Relaxed crystal structures

Cs3HgI5 (Pbca), relaxed in r2SCAN+rVV10:
{"group": "Pbca", "cell": {"a": 10.035, "b": 18.646, "c": 18.31}, "sites": [["Cs", "8c", 0.0676, 0.1884, 0.143], ["Cs", "8c", 0.078, 0.5732, 0.68], ["Cs", "8c", 0.0834, 0.1028, 0.406], ["Hg", "8c", 0.19, 0.6571, 0.9351], ["I", "8c", 0.0507, 0.0956, 0.6165], ["I", "8c", 0.1346, 0.7283, 0.5316], ["I", "8c", 0.1695, 0.0453, 0.9975], ["I", "8c", 0.1747, 0.5697, 0.2508], ["I", "8c", 0.206, 0.2145, 0.8051]]}

Ag2HgI4 (P-42m), relaxed in r2SCAN+rVV10:
{"group": "P-42m", "cell": {"a": 6.369, "c": 6.322}, "sites": [["Ag", "2e", 0.5, 0, 0], ["Hg", "1b", 0.5, 0.5, 0.5], ["I", "4n", 0.2319, 0.2319, 0.2668]]}

Hg3GeI2 (Cmce), relaxed in r2SCAN+rVV10:
{"group": "Cmce", "cell": {"a": 7.994, "b": 13.795, "c": 15.689}, "sites": [["Hg", "8e", 0.25, 0.225, 0.25], ["Hg", "8f", 0, 0.0835, 0.6196], ["Hg", "8f", 0, 0.1539, 0.015], ["Ge", "8f", 0, 0.2401, 0.1545], ["I", "8f", 0, 0.0637, 0.8594], ["I", "8f", 0, 0.114, 0.4044]]}

HgI7 (P-1), relaxed in r2SCAN+rVV10:
{"group": "P-1", "cell": {"a": 8.266, "b": 8.232, "c": 10.87, "alpha": 77.3, "beta": 85.92, "gamma": 64.3}, "sites": [["Hg", "2i", 0.2165, 0.3892, 0.3893], ["I", "2i", 0.0026, 0.755, 0.3963], ["I", "2i", 0.0929, 0.2237, 0.2435], ["I", "2i", 0.1872, 0.7505, 0.107], ["I", "2i", 0.2552, 0.2505, -0.0168], ["I", "2i", 0.3313, 0.756, 0.8705], ["I", "2i", 0.4141, 0.2567, 0.749], ["I", "2i", 0.4205, 0.7746, 0.5719]]}

InI7 (P-1), relaxed in r2SCAN+rVV10:
{"group": "P-1", "cell": {"a": 7.996, "b": 8.441, "c": 12.241, "alpha": 68.56, "beta": 71.33, "gamma": 60.2}, "sites": [["In", "2i", 0.0944, 0.4875, 0.3207], ["I", "2i", 0.0316, 0.7481, 0.4569], ["I", "2i", 0.1422, 0.2036, 0.2195], ["I", "2i", 0.1958, 0.7665, 0.1289], ["I", "2i", 0.2426, 0.2563, -0.0406], ["I", "2i", 0.3386, 0.7438, 0.8808], ["I", "2i", 0.3242, 0.2933, 0.7065], ["I", "2i", 0.4979, 0.739, 0.6326]]}

Hg4CdAs2I4 (P21), relaxed in r2SCAN+rVV10:
{"group": "P2_1", "cell": {"a": 7.933, "b": 12.98, "c": 8.115, "beta": 115.77}, "sites": [["Hg", "2a", 0.016, 0, 0.4411], ["Hg", "2a", 0.0357, 0.9616, 0.947], ["Hg", "2a", 0.1764, 0.2341, 0.8294], ["Hg", "2a", 0.4667, 0.4938, 0.0744], ["Cd", "2a", 0.4942, 0.7773, 0.4995], ["As", "2a", 0.1479, 0.4234, 0.8739], ["As", "2a", 0.1953, 0.0452, 0.7739], ["I", "2a", 0.1857, 0.1808, 0.2413], ["I", "2a", 0.1994, 0.7552, 0.5947], ["I", "2a", 0.3651, 0.752, 0.1238], ["I", "2a", 0.3795, 0.4846, 0.4457]]}

LiAgHgI4 (I-4), relaxed in r2SCAN+rVV10:
{"group": "I-4", "cell": {"a": 6.282, "c": 12.723}, "sites": [["Li", "2a", 0, 0, 0], ["Ag", "2c", 0, 0.5, 0.25], ["Hg", "2b", 0, 0, 0.5], ["I", "8g", 0.2256, 0.263, 0.8685]]}

LiHgI3 (Cmc21), relaxed in r2SCAN+rVV10:
{"group": "Cmc2_1", "cell": {"a": 4.386, "b": 21.93, "c": 7.218}, "sites": [["Li", "4a", 0, 0.1688, 0], ["Hg", "4a", 0, 0.3756, 0.0552], ["I", "4a", 0, 0.0602, 0.731], ["I", "4a", 0, 0.2685, 0.2682], ["I", "4a", 0, 0.3967, 0.684]]}

Cs2Hg3I8 (Cm), relaxed in r2SCAN+rVV10:
{"group": "Cm", "cell": {"a": 7.37, "b": 21.858, "c": 7.665, "beta": 110.16}, "sites": [["Cs", "4b", 0, 0.1309, 0], ["Hg", "2a", 0.2257, 0, 0.5516], ["Hg", "4b", 0.3784, 0.1942, 0.6405], ["I", "2a", 0.3204, 0, 0.9272], ["I", "2a", 0.8759, 0, 0.2753], ["I", "4b", 0.0101, 0.3067, 1.0202], ["I", "4b", 0.4606, 0.3086, 0.4961], ["I", "4b", 0.4777, 0.0943, 0.4646]]}

KHgI3 (Pna21), relaxed in r2SCAN+rVV10:
{"group": "Pna2_1", "cell": {"a": 8.439, "b": 8.252, "c": 11.653}, "sites": [["K", "4a", 0.1147, 0.0806, 0], ["Hg", "4a", 0.3262, 0.1412, 0.3404], ["I", "4a", -0.0558, 0.6861, 1.0063], ["I", "4a", 0.308, 0.3452, 0.8007], ["I", "4a", 0.2757, 0.3804, 0.1791]]}
